Relaxed crystal structures

AuIrTe4 (P2/m), relaxed in r2SCAN+rVV10:
{"group": "P2/m", "cell": {"a": 5.305, "b": 4.034, "c": 7.452, "beta": 91.13}, "sites": [["Au", "1a", 0, 0, 0], ["Ir", "1f", 0, 0.5, 0.5], ["Te", "2m", 0.2822, 0, 0.3813], ["Te", "2n", 0.2259, 0.5, 0.8213]]}

CsAu3Te3 (Pm-3n), relaxed in r2SCAN+rVV10:
{"group": "Pm-3n", "cell": {"a": 7.672}, "sites": [["Cs", "2a", 0, 0, 0], ["Au", "6c", 0.25, 0, 0.5], ["Te", "6d", 0.25, 0.5, 0]]}

Au2InTe3 (Cc), relaxed in r2SCAN+rVV10:
{"group": "Cc", "cell": {"a": 7.776, "b": 13.387, "c": 7.727, "beta": 109.42}, "sites": [["Au", "4a", 0, 0.0809, 0], ["Au", "4a", 0.0195, 0.2539, 0.5046], ["In", "4a", 0.0237, 0.4129, 0.0176], ["Te", "4a", 0.3775, 0.0868, 0.1278], ["Te", "4a", 0.3851, 0.2583, 0.638], ["Te", "4a", 0.406, 0.4131, 0.135]]}

PrAuTe2 (Pbcm), relaxed in r2SCAN+rVV10:
{"group": "Pbcm", "cell": {"a": 6.771, "b": 7.988, "c": 8.495}, "sites": [["Pr", "4d", 0.174, 0.0459, 0.25], ["Au", "4c", 0.4865, 0.25, 0], ["Te", "4c", 0.9082, 0.25, 0], ["Te", "4d", 0.3637, 0.4245, 0.25]]}
